Relaxed structures: amorphous Y75Ti16Zr9 oxide

A learned potential made each cell by melting and quenching, and DFT then relaxed it at 0 K.

A cell of the glass, with its volume free (O60Ti6Y28Zr3), relaxed in r2SCAN+rVV10:
97
Lattice="10.8402 0 0 0 10.8402 0 0 0 10.8402" pbc="T T T"
O 3.68 6.058 0.145
O 4.504 2.434 0.331
O 5.455 10.609 0.312
O 8.451 9.377 0.377
O 7.762 1.453 0.47
O 2.705 0.57 0.56
O 5.982 7.892 0.61
O 1.751 8.957 0.796
O 10.822 1.122 0.993
O 9.448 4.128 1.225
Ti 0.697 7.546 1.212
Y 3.871 7.912 1.318
Y 7.375 3.469 1.406
Y 3.438 4.271 1.478
O 5.727 4.944 1.534
Ti 4.394 0.586 1.565
Y 7.825 7.334 1.861
Zr 10.635 2.788 2.116
Y 8.141 0.023 2.269
O 1.888 6.786 2.349
O 10.063 7.506 2.331
O 1.323 4.102 2.395
O 3.779 9.916 2.425
Y 1.453 10.732 2.383
O 5.922 0.571 2.907
O 3.724 1.98 2.885
O 8.851 2.054 3.127
O 10.22 10.291 3.118
O 7.889 5.464 3.194
O 4.815 7.406 3.242
O 7.537 8.93 3.339
O 0.842 1.629 3.49
O 3.641 4.781 3.575
Y 10.776 5.761 3.609
Y 5.698 5.426 3.768
O 6.307 3.169 3.858
Ti 5.09 1.836 4.134
O 10.397 3.708 4.152
Y 5.433 9.364 4.216
Y 2.043 3.318 4.398
Y 2.961 6.681 4.534
Y 9.521 8.872 4.553
O 2.462 10.729 4.625
Y 8.322 3.831 4.663
O 0.979 7.962 4.846
Zr 10.196 1.25 4.896
O 8.449 0.091 5.064
O 1.386 5.31 5.284
O 9.426 6.552 5.285
O 5.224 0.459 5.502
O 3.984 2.741 5.474
O 3.634 8.593 5.578
Ti 1.912 9.405 5.596
O 0.037 10.269 5.731
O 4.711 6.017 5.797
O 1.199 1.926 6.028
O 6.477 8.717 6.181
O 9.291 2.652 6.339
O 7.069 4.788 6.287
Y 7.731 6.891 6.741
Y 7.117 0.102 6.777
Y 3.235 1.084 6.753
Y 0.287 6.452 6.881
Y 4.928 4.099 6.95
O 9.604 8.415 7.297
Y 4.487 7.643 7.41
O 1.882 9.999 7.4
O 6.354 2.214 7.606
Ti 10.594 9.969 7.611
O 2.286 7.09 7.675
O 9.377 0.387 7.848
Y 0.358 2.763 7.789
Y 8.011 3.615 7.984
O 3.078 3.249 8.134
O 8.962 5.826 8.226
O 0.592 4.838 8.292
O 4.732 5.646 8.475
O 3.915 0.732 8.828
O 6.759 7.72 8.843
O 6.866 10.447 8.932
O 1.154 1.176 9.116
Y 2.562 5.437 9.158
O 9.588 2.852 9.307
O 10.806 9.561 9.431
O 4.246 8.747 9.496
Y 9.03 8.015 9.615
Y 2.268 9.953 9.618
Y 6.031 1.55 9.765
Zr 2.776 2.138 9.94
O 6.9 3.819 9.952
Ti 6.001 9.144 9.983
Y 9.581 0.706 10.138
Y 9.966 4.936 10.125
Y 5.996 5.864 10.281
O 0.33 6.77 10.458
O 1.913 3.806 10.623
O 8.288 6.339 10.824

A cell of the glass, with its volume free (O62Ti6Y28Zr4), relaxed in r2SCAN+rVV10:
100
Lattice="11.0766 0 0 0 11.0766 0 0 0 11.0766" pbc="T T T"
O 0.482 3.178 0.255
O 0.296 6.873 0.323
Y 5.563 7.242 0.346
O 5.381 2.946 0.374
Y 7.225 4.328 0.423
O 8.532 2.506 0.548
Y 3.45 10.214 0.498
Y 7.708 10.022 0.579
O 2.825 1.849 0.663
O 5.493 0.084 0.802
O 8.218 6.21 0.882
Zr 3.751 3.841 1.202
O 3.742 8.173 1.173
Y 0.187 8.893 1.271
Zr 0.896 1.39 1.44
Y 0.164 5.045 1.457
O 6.629 8.498 1.713
O 5.028 5.477 1.782
O 1.73 10.632 2.027
O 9.321 9.312 2.228
Ti 8.553 2.228 2.32
O 2.195 4.917 2.293
O 7.616 0.594 2.532
Y 5.493 1.312 2.539
O 7.04 3.304 2.549
O 10.187 1.035 2.605
O 10.029 3.616 2.734
Y 3.293 6.869 2.79
Y 8.155 7.488 2.77
O 4.166 3.105 3.075
O 1.404 8.048 3.058
O 10.336 6.376 3.168
O 1.345 2.182 3.34
Y 5.809 4.626 3.844
O 4.482 10.948 3.828
Y 2.546 9.954 4.027
Y 9.012 10.603 4.014
Ti 10.72 2.146 4.118
O 7.512 5.902 4.22
O 8.716 2.412 4.414
Y 2.405 3.849 4.364
Ti 0.37 7.188 4.445
O 4.013 8.252 4.408
Y 9.297 4.744 4.551
O 4.033 5.545 4.643
O 7.63 8.888 4.577
O 10.467 8.85 4.919
O 1.565 5.856 5.018
O 10.581 0.724 5.231
Y 5.711 9.776 5.327
O 5.789 2.913 5.42
O 0.185 3.464 5.414
O 7.522 0.432 5.681
O 1.7 8.192 5.687
O 10.167 6.367 5.823
Ti 7.481 2.309 5.924
O 1.72 10.767 6.027
Zr 3.507 6.947 6.056
O 2.916 2.638 6.186
Y 8.695 7.977 6.308
O 8.41 3.882 6.422
Ti 0.518 9.414 6.425
O 4.666 0.436 6.741
Ti 4.561 2.2 6.783
Y 0.662 1.693 6.922
O 4.413 8.615 6.973
Y 0.461 5.262 7.192
O 5.288 6.057 7.177
O 6.952 9.221 7.22
O 9.873 9.559 7.388
O 6.866 2.14 7.732
O 2.471 6.071 7.686
Y 8.106 11.041 7.84
Y 3.158 10.295 7.898
O 7.868 6.786 7.995
Y 7.298 4.694 8.066
O 1.307 9.002 8.063
O 9.984 1.089 8.224
Zr 5.963 7.802 8.313
O 0.574 3.39 8.406
O 1.696 0.765 8.621
O 4.272 2.854 8.55
O 10.905 6.587 8.729
Y 4.138 5.177 8.891
Y 11.024 10.344 9.371
O 4.202 7.397 9.512
O 4.196 10.838 9.621
Y 2.162 2.604 9.721
O 8.677 4.406 9.676
Y 1.695 7.332 9.66
O 7.564 0.299 9.87
Y 9.915 2.551 9.892
O 6.067 5.395 9.888
Y 5.658 1.284 9.98
Y 9.133 6.995 10.005
O 6.904 8.333 10.029
O 2.873 4.632 10.563
O 9.665 9.065 10.576
O 1.576 9.334 10.617
O 10.896 0.67 11.005

A cell of the glass, with its volume free (O60Ti6Y28Zr3), relaxed in r2SCAN+rVV10:
97
Lattice="10.7926 0 0 0 10.7926 0 0 0 10.7926" pbc="T T T"
O 2.83 5.714 0.001
Y 6.153 1.67 0.136
Ti 8.589 6.954 0.071
Y 0.919 9.151 0.066
Y 0.551 5.093 0.211
O 10.307 7.372 0.42
Ti 2.595 1.521 0.497
Y 10.091 1.685 0.701
O 7.416 8.303 0.696
O 1.145 0.447 0.837
O 8.049 1.407 1.134
O 5.818 10.51 1.149
O 1.764 3.044 1.22
O 9.911 3.795 1.275
O 4.699 7.851 1.251
O 8.138 6.029 1.58
O 10.143 9.701 1.868
Y 3.001 6.542 2.014
O 1.921 8.611 1.974
Y 7.973 10.117 2.026
O 3.445 0.993 2.074
Y 7.765 3.887 2.12
O 4.967 5.222 2.11
Y 3.985 9.649 2.273
O 5.904 2.535 2.396
O 0.809 5.852 2.367
Y 6.489 7.229 2.606
Y 3.742 3.16 2.674
Y 10.337 7.667 2.681
O 10.32 1.603 2.951
Y 1.044 0.114 3.091
Y 0.435 3.648 3.21
O 8.338 8.197 3.438
O 2.814 4.865 3.736
O 5.562 9.292 3.719
O 1.983 2.145 3.943
O 8.927 3.544 3.973
O 3.903 7.325 4.028
O 7.875 0.062 4.103
Y 6.002 1.141 4.142
O 6.912 5.581 4.164
Y 4.853 5.325 4.616
O 2.603 10.071 4.576
O 0.293 7.877 4.767
Y 9.218 1.548 4.949
O 4.61 3.013 5.008
Y 1.826 6.377 5.018
O 10.606 10.534 5.016
O 0.223 4.769 5.182
Y 8.711 9.019 5.43
Y 8.591 4.997 5.55
Zr 4.569 8.795 5.484
O 4.809 0.13 5.715
Y 2.965 1.447 5.67
O 7.044 1.987 5.894
Zr 1.14 9.341 6.014
O 4.86 6.626 6.424
O 8.708 6.989 6.399
O 2.704 8.078 6.393
O 6.586 8.919 6.39
O 10.68 2.346 6.45
Ti 0.617 4.072 6.876
O 2.346 3.087 7.052
O 1.483 5.83 7.108
O 8.682 0.038 7.248
Y 5.575 3.26 7.154
O 1.955 0.008 7.308
Y 6.406 0.27 7.358
O 7.148 4.747 7.404
O 10.373 8.986 7.354
O 9.765 4.596 7.508
Y 6.711 6.986 7.541
O 4.338 1.469 8.034
Y 0.048 1.05 8.136
Y 10.34 6.849 8.068
O 4.499 9.476 8.173
Y 3.157 6.766 8.318
O 4.154 4.492 8.503
Ti 3.356 0.031 8.615
O 6.828 2.268 8.686
Ti 8.773 9.704 8.737
Ti 2.769 3.255 8.855
Zr 8.277 3.766 9.024
O 8.417 7.865 9.009
O 1.24 4.144 9.061
O 1.382 7.724 9.193
O 7.111 10.267 9.337
O 1.978 1.535 9.386
O 9.696 2.436 9.387
O 5.4 6.884 9.36
O 9.247 5.516 9.792
O 10.059 10.422 9.775
Y 5.538 8.944 10.317
O 3.403 10.36 10.422
Y 4.962 5.051 10.614
O 4.05 2.776 10.66
O 6.99 3.968 10.684

A cell of the glass, with its volume free (O60Ti6Y28Zr3), relaxed in r2SCAN+rVV10:
97
Lattice="10.8929 0 0 0 10.8929 0 0 0 10.8929" pbc="T T T"
O 9.44 2.847 0.103
O 5.466 9.839 0.071
O 2.758 6.269 0.198
Y 5.004 1.099 0.53
O 0.584 1.278 0.538
O 5.447 3.296 0.532
Y 4.197 7.937 0.596
Ti 9.399 1.028 0.706
Y 10.001 4.896 0.825
O 5.3 5.87 0.76
O 7.506 1.291 0.9
O 2.272 9.54 1.101
Ti 1.857 2.506 1.21
O 0.256 6.789 1.319
Y 0.011 8.947 1.406
Y 7.228 9.689 1.545
Zr 7.291 6.643 1.553
O 3.128 1.428 1.99
Ti 5.14 4.378 1.981
O 0.712 3.781 2.071
O 5.96 8.078 2.233
O 8.678 8.125 2.245
O 9.4 10.882 2.289
O 3.428 4.22 2.391
Y 2.021 5.968 2.444
O 5.571 0.107 2.53
O 8.743 5.495 2.569
O 3.372 7.641 2.864
Y 3.477 10.172 2.92
Y 7.217 1.511 3.041
O 6.216 5.576 3.025
O 8.763 3.001 3.275
O 5.885 3.161 3.291
O 0.131 8.709 3.735
Y 9.6 6.988 3.927
Y 10.853 3.487 4.186
Zr 7.577 4.385 4.183
Y 5.089 7.204 4.265
O 0.826 5.846 4.436
Y 9.784 10.415 4.59
O 4.806 9.415 4.706
O 7.848 0.629 4.835
Y 4.16 2.873 4.763
O 2.409 10.852 4.777
O 1.984 3 4.942
O 7.544 6.297 4.974
O 4.233 5.263 5.154
O 8.196 8.842 5.242
O 10.361 1.563 5.303
O 9.284 4.27 5.509
O 4.87 0.918 5.848
O 6.689 3.412 5.796
Y 0.987 7.965 5.807
Y 6.571 10.188 5.893
Ti 3.616 10.293 5.986
O 9.744 7.069 6.231
Y 2.334 4.865 6.449
O 3.059 8.416 6.355
O 0.072 9.849 6.419
Y 1.262 1.38 6.494
Y 8.487 2.162 6.465
O 5.868 7.412 6.519
Ti 7.929 7.395 6.458
O 3.821 3.279 6.931
Y 5.66 5 6.999
O 0.768 3.507 7.363
O 2.838 0.153 7.502
O 8.074 0.15 7.501
Y 9.988 5.151 7.477
O 1.065 6.472 7.47
O 5.243 9.826 7.713
O 7.795 5.868 7.807
Zr 4.283 7.903 7.911
Y 4.587 1.599 8.07
O 3.714 5.873 8.07
O 8.109 8.359 8.239
O 8.976 3.168 8.332
Y 9.91 9.979 8.338
O 0.407 0.804 8.574
O 5.675 3.877 8.821
Y 6.836 10.063 9.244
O 5.676 7.172 9.33
O 6.27 1.268 9.432
Y 0.194 2.825 9.392
Ti 7.442 6.906 9.414
O 3.089 8.497 9.428
O 10.715 5.189 9.665
Y 1.25 6.935 9.669
Y 2.052 10.488 9.811
O 3.478 1.188 9.927
O 0.276 8.903 9.92
Y 7.379 3.104 9.959
Y 4.043 4.726 10.059
O 9.009 10.632 10.411
O 2.159 3.449 10.584
O 7.929 5.52 10.722
O 7.586 8.133 10.809

A cell of the glass, with its volume free (O62Ti6Y28Zr4), relaxed in r2SCAN+rVV10:
100
Lattice="11.0468 0 0 0 11.0468 0 0 0 11.0468" pbc="T T T"
Y 4.315 9.873 0.022
Ti 7.441 0.768 0.437
Y 10.367 2.439 0.683
O 0.592 4.26 0.726
O 10.683 7.271 0.849
O 5.978 5.878 1.14
O 5.621 8.41 1.062
O 2.604 8.797 1.073
O 6.493 2.45 1.162
O 7.757 10.245 1.353
O 8.817 4.791 1.511
O 10.674 10.044 1.616
O 8.694 1.592 1.688
Y 1.688 0.126 1.82
Y 4.434 2.132 1.806
O 4.308 11.044 1.837
Y 3.821 6.952 2.007
Y 7.711 6.473 2.514
Y 10.859 5.195 2.593
O 0.07 1.592 2.715
O 1.735 6.417 2.764
Y 0.379 8.301 2.909
Y 6.012 9.863 2.856
O 2.613 1.88 3.01
Y 9.309 11.029 3.073
Y 7.529 2.714 3.244
O 1.562 10.05 3.541
O 9.695 6.852 3.602
O 4.53 8.409 3.636
O 5.244 2.528 3.783
O 9.61 3.649 3.764
O 7.349 8.326 3.841
O 7.155 0.458 3.872
O 6.959 5.499 4.243
O 3.909 5.788 4.166
Ti 10.955 2.415 4.361
O 0.958 4.378 4.351
O 10.102 9.517 4.438
Ti 2.104 5.808 4.679
Ti 2.97 1.732 4.774
O 9.736 1.219 4.909
Y 2.943 9.312 4.897
O 1.411 7.56 4.971
Y 5.163 4.158 5.148
O 4.023 0.272 5.198
Y 5.726 7.31 5.26
Zr 8.953 8.115 5.252
O 7.358 3.074 5.412
O 1.253 1.539 5.466
Y 8.936 4.605 5.639
O 3.131 3.314 5.692
Y 6.273 1.161 5.889
O 9.736 6.53 6.324
Y 10.788 10.854 6.336
O 4.116 8.097 6.478
O 10.551 3.37 6.634
O 2.001 5.644 6.645
O 7.332 8.09 6.593
O 5.486 5.62 6.77
O 1.647 9.796 6.755
O 9.834 8.983 7.032
O 5.373 2.923 7.074
Zr 1.54 3.584 7.239
Y 0.693 7.632 7.155
O 7.964 0.747 7.271
O 5.227 0.114 7.707
O 8.052 4.676 7.753
Y 3.568 9.67 7.885
Ti 6.269 4.316 8.018
Y 3.858 6.365 8.128
Y 9.106 2.369 8.225
Y 8.594 7.125 8.177
O 10.783 0.924 8.275
O 2.195 1.893 8.265
O 3.323 4.233 8.603
O 2.338 7.853 8.621
Y 7.044 10.431 8.642
Y 4.383 1.921 8.937
O 0.727 4.329 9.056
O 10.609 7.133 9.113
O 6.454 3.005 9.33
Ti 1.187 0.516 9.362
O 5.722 5.631 9.363
O 4.988 8.441 9.365
O 3.033 10.927 9.639
O 7.788 8.648 9.723
O 0.51 9.864 9.925
O 8.638 0.441 10.148
O 9.154 3.394 10.189
O 8.08 6.214 10.29
O 5.926 0.314 10.434
Zr 2.307 4.224 10.4
Y 10.147 5.435 10.456
Zr 6.294 7.297 10.497
Y 1.412 7.833 10.556
O 2.883 6.065 10.95
Y 9.631 9.409 10.87
O 0.991 1.347 10.951
O 3.608 2.807 10.959
Y 7.119 4.241 11.018

A cell of the glass, with its volume free (O60Ti6Y28Zr3), relaxed in r2SCAN+rVV10:
97
Lattice="11.0458 0 0 0 11.0458 0 0 0 11.0458" pbc="T T T"
O 2.45 0.393 0.312
O 0.018 10.242 0.288
O 4.981 9.924 0.413
O 6.931 0.912 0.48
O 8.619 6.251 0.453
O 6.325 4.2 0.57
O 2.489 5.418 0.831
O 4.235 2.486 0.861
O 0.241 4.055 0.936
Y 2.002 2.492 0.964
O 6.316 7.696 0.976
Y 10.21 8.178 1.265
O 2.535 9.061 1.5
Zr 6.116 2.364 1.568
Ti 1.263 10.568 1.618
Y 6.875 9.816 1.709
O 8.918 10.533 1.714
Ti 7.405 6.631 1.817
Ti 1.163 5.058 2.086
Ti 4.024 10.087 2.063
O 0.548 1.117 2.249
O 0.174 6.623 2.369
O 5.326 0.593 2.615
O 8.327 8.001 2.705
O 2.046 3.586 2.902
O 5.047 9.034 3.042
O 0.267 9.514 2.965
O 2.762 11.025 3.18
O 6.892 3.06 3.326
O 6.423 5.904 3.255
Zr 9.826 0.062 3.376
O 9.388 1.951 3.436
O 2.826 6.725 4.009
Y 0.371 2.582 4.224
O 4.488 3.471 4.184
Ti 6.013 4.438 4.28
O 0.464 4.818 4.377
Y 0.765 7.022 4.397
Y 4.192 1.266 4.484
O 8.36 10.629 4.732
Y 4.616 7.762 4.835
Y 1.657 10.153 4.923
O 0.039 0.432 5.046
Y 2.794 4.608 5.028
Y 8.604 8.296 5.037
Y 8.018 2.093 5.131
O 2.235 2.215 5.485
O 8.903 6.316 5.65
O 10.973 8.661 5.632
O 5.018 5.736 5.698
O 3.956 10.296 5.719
O 6.938 3.955 5.811
O 6.555 8.226 5.772
O 5.928 1.295 5.89
O 9.917 2.934 5.993
O 1.492 6.095 6.365
Y 10.442 5.068 6.551
Y 6.727 10.37 6.702
Y 7.116 5.985 6.891
O 3.594 8.029 6.928
Y 10.195 10.579 6.946
O 1.667 10.07 7.094
O 3.475 3.921 7.19
O 8.531 9.172 7.222
O 8.37 1.01 7.309
Y 5.469 3.006 7.365
Ti 3.527 9.862 7.529
Y 3.89 6.032 7.842
Y 1.149 7.782 7.794
Y 1.948 2.47 7.851
O 8.51 4.384 7.953
Zr 9.51 2.566 8.149
O 0.19 3.763 8.219
O 10.454 6.445 8.33
O 5.31 10.063 8.42
O 3.119 0.633 8.463
O 11.025 1.092 8.463
O 5.754 4.875 8.498
O 10.786 9.367 8.67
O 7.285 6.954 8.885
O 2.151 6.207 9.068
Y 9.177 8.023 9.112
O 2.738 9.008 9.247
O 5.349 2.445 9.381
Y 1.29 10.639 9.496
Y 0.557 5.125 9.945
Y 5.902 8.339 9.924
O 8.847 2.59 10.043
O 2.324 3.284 9.961
Y 7.667 4.767 9.968
O 4.509 6.669 10.03
Y 4.528 0.673 10.162
Y 4.358 4.297 10.482
O 7.982 9.427 10.495
O 0.333 7.365 10.716
Y 8.917 0.395 10.766
Y 2.617 7.471 10.935
